Relaxed crystal structures

Mg2Ga2SeS4 (P-3m1), relaxed in r2SCAN+rVV10:
{"group": "P-3m1", "cell": {"a": 3.734, "c": 15.343}, "sites": [["Mg", "2d", "1/3", "2/3", 0.1056], ["Ga", "2d", "1/3", "2/3", 0.6661], ["Se", "1a", 0, 0, 0], ["S", "2d", "1/3", "2/3", 0.3971], ["S", "2d", "1/3", "2/3", 0.8084]]}
